Relaxed structures: P63/mmc Os(10-11) on F-43m GaP(110)

6 cells of Os(10-11) on 4 of GaP(110), with [1-10-1] along [1-1-2]; the film is strained by +4.2% and −0.4% in the plane and −1.0% along its normal. The learned potential PET-MAD placed the film on the substrate, for up to three pairs of terminations. DFT then relaxed up to 6 Å on each side of the interface, with the rest of the substrate held and the rest of the film rigid, and the same atoms of each slab alone.

The interface (Ga40Os72P40), relaxed in r2SCAN+rVV10:
152
Lattice="3.8427 5.4344 0 -11.5282 5.4344 0 0 0 43.2" pbc="T T F"
P -0.006 1.202 6.714
P -7.692 6.637 6.714
P -3.849 6.637 6.714
P -0.006 6.637 6.714
Ga -1.927 2.338 7.314
Ga -9.613 7.773 7.314
Ga -5.77 7.773 7.314
Ga -1.927 7.773 7.314
Ga 0 0.001 8.764
P -5.766 4.078 8.85
P -1.923 4.078 8.85
P 1.919 4.078 8.85
Ga -7.686 5.435 8.764
Ga -3.843 5.435 8.764
Ga -0.001 5.435 8.764
P -5.766 9.512 8.85
P -0.001 1.336 10.741
P -7.686 6.77 10.741
P -3.843 6.77 10.741
P -0.001 6.77 10.741
Ga -1.92 2.704 10.778
Ga -9.606 8.138 10.778
Ga -5.763 8.138 10.778
Ga -1.92 8.138 10.778
Ga 0 0 12.677
P -5.764 4.076 12.677
P -1.921 4.076 12.677
P 1.921 4.076 12.677
Ga -7.685 5.434 12.677
Ga -3.843 5.434 12.677
Ga 0 5.434 12.677
P -5.764 9.51 12.677
P 0 1.359 14.598
Ga -5.764 2.717 14.598
Ga -1.921 2.717 14.598
Ga 1.921 2.717 14.598
P -7.685 6.793 14.598
P -3.843 6.793 14.598
P 0 6.793 14.598
Ga -5.764 8.152 14.598
Ga 0 0 16.52
P -5.764 4.076 16.52
P -1.921 4.076 16.52
P 1.921 4.076 16.52
Ga -7.685 5.434 16.52
Ga -3.843 5.434 16.52
Ga 0 5.434 16.52
P -5.764 9.51 16.52
P 0 1.359 18.441
Ga -5.764 2.717 18.441
Ga -1.921 2.717 18.441
Ga 1.921 2.717 18.441
P -7.685 6.793 18.441
P -3.843 6.793 18.441
P 0 6.793 18.441
Ga -5.764 8.152 18.441
P 1.944 4.133 20.326
Ga -11.468 5.43 20.328
Ga -7.702 5.43 20.335
Ga -0.053 5.355 20.313
P -1.967 4.016 20.401
P -5.742 4.13 20.39
Ga -3.834 5.471 20.379
P -5.763 9.497 20.374
P 0.122 1.323 22.242
Ga -1.94 2.45 22.172
P -0.074 6.63 22.241
P -7.751 6.814 22.198
P -3.831 7.026 22.174
Ga -5.612 2.824 22.349
Ga 1.901 2.845 22.256
Ga -5.868 8.233 22.376
Ga -7.794 5.605 24.148
Ga -3.818 6.399 24.327
P -1.998 2.911 24.438
P 1.847 3.839 24.483
Ga -0.474 5.976 24.462
Ga -10.894 6.195 24.468
P -5.198 3.482 24.682
P -6.221 8.7 24.734
Os -2.204 7.115 26.047
Os -7.99 9.796 25.976
Os -0.991 1.701 26.104
Os -6.752 4.429 26.074
Os -1.611 4.393 26.085
Os -7.344 7.075 26.101
Os -3.498 2.432 26.211
Os -9.279 5.123 26.22
Os 1.621 2.405 26.313
Os 1.005 5.095 26.314
Os -4.171 5.116 26.35
Os -4.768 7.819 26.35
Os -5.29 3.32 28.013
Os -0.185 3.333 27.995
Os -11.056 6.026 28.002
Os -5.956 6.059 28.022
Os -0.801 6.081 28.012
Os -6.584 8.777 28.015
Os -2.11 1.314 28.393
Os -7.885 4.027 28.395
Os 2.372 4.03 28.381
Os -2.76 4.051 28.401
Os -3.389 6.746 28.399
Os -8.529 6.761 28.398
Os -3.867 2.281 30.097
Os 1.248 2.278 30.101
Os -9.636 5.005 30.095
Os -4.512 4.995 30.107
Os 0.617 4.997 30.1
Os -5.156 7.706 30.105
Os -1.281 3.018 30.425
Os -7.042 5.731 30.428
Os -1.923 5.726 30.422
Os 3.193 5.731 30.423
Os -7.694 8.446 30.421
Os -2.576 8.45 30.426
Os -2.444 1.228 32.126
Os -8.209 3.946 32.126
Os -3.085 3.946 32.126
Os 2.039 3.946 32.126
Os -8.849 6.663 32.126
Os -3.725 6.663 32.126
Os 0.135 1.96 32.479
Os -5.629 4.677 32.479
Os -0.506 4.677 32.479
Os -6.27 7.394 32.479
Os -1.146 7.394 32.479
Os -6.91 10.111 32.479
Os -1.639 2.899 34.225
Os -7.403 5.617 34.225
Os -2.279 5.617 34.225
Os 2.845 5.617 34.225
Os -8.043 8.334 34.225
Os -2.92 8.334 34.225
Os -4.178 3.641 34.547
Os 0.946 3.642 34.547
Os -9.942 6.359 34.547
Os -4.818 6.359 34.547
Os 0.305 6.359 34.547
Os -5.459 9.076 34.547
Os -0.297 1.804 36.205
Os -6.061 4.521 36.205
Os -0.937 4.521 36.205
Os -6.701 7.238 36.205
Os -1.578 7.238 36.205
Os -7.342 9.955 36.205
Os -2.773 2.585 36.491
Os -8.537 5.303 36.491
Os -3.414 5.303 36.491
Os 1.71 5.303 36.491
Os -9.178 8.02 36.491
Os -4.054 8.02 36.491

The strained slab of P63/mmc Os(10-11) alone (Os72), relaxed in r2SCAN+rVV10:
72
Lattice="3.8427 5.4344 0 -11.5282 5.4344 0 0 0 24" pbc="T T F"
Os -1.008 1.637 6.811
Os -6.772 4.355 6.811
Os -1.649 4.355 6.811
Os -7.413 7.072 6.811
Os -2.289 7.072 6.811
Os -8.053 9.789 6.811
Os -3.486 2.436 7.091
Os 1.638 2.436 7.091
Os -9.25 5.153 7.091
Os -4.126 5.153 7.091
Os 0.998 5.153 7.091
Os -4.766 7.87 7.09
Os -5.33 3.318 8.732
Os -0.207 3.318 8.732
Os -11.095 6.035 8.732
Os -5.971 6.035 8.732
Os -0.847 6.035 8.732
Os -6.611 8.752 8.732
Os -2.111 1.346 9.074
Os -7.875 4.063 9.074
Os -2.751 4.063 9.074
Os 2.372 4.063 9.074
Os -8.515 6.78 9.074
Os -3.392 6.78 9.074
Os -3.885 2.292 10.814
Os 1.239 2.292 10.814
Os -9.649 5.009 10.814
Os -4.525 5.009 10.814
Os 0.598 5.009 10.814
Os -5.166 7.726 10.814
Os -1.303 3.021 11.157
Os -7.067 5.738 11.157
Os -1.943 5.738 11.157
Os 3.18 5.738 11.157
Os -7.707 8.456 11.157
Os -2.584 8.456 11.157
Os -2.463 1.236 12.844
Os -8.227 3.954 12.844
Os -3.103 3.954 12.844
Os 2.02 3.954 12.844
Os -8.867 6.671 12.844
Os -3.744 6.671 12.844
Os 0.117 1.968 13.197
Os -5.648 4.685 13.197
Os -0.524 4.685 13.197
Os -6.288 7.402 13.197
Os -1.164 7.402 13.197
Os -6.929 10.119 13.197
Os -1.657 2.907 14.943
Os -7.421 5.625 14.943
Os -2.297 5.625 14.943
Os 2.826 5.625 14.943
Os -8.062 8.342 14.943
Os -2.938 8.342 14.943
Os -4.196 3.649 15.265
Os 0.927 3.65 15.265
Os -9.96 6.367 15.265
Os -4.837 6.367 15.265
Os 0.287 6.367 15.265
Os -5.477 9.084 15.265
Os -0.315 1.812 16.923
Os -6.079 4.529 16.923
Os -0.956 4.529 16.923
Os -6.72 7.246 16.923
Os -1.596 7.246 16.923
Os -7.36 9.963 16.923
Os -2.792 2.593 17.208
Os -8.556 5.311 17.208
Os -3.432 5.311 17.208
Os 1.692 5.311 17.208
Os -9.196 8.028 17.208
Os -4.073 8.028 17.208
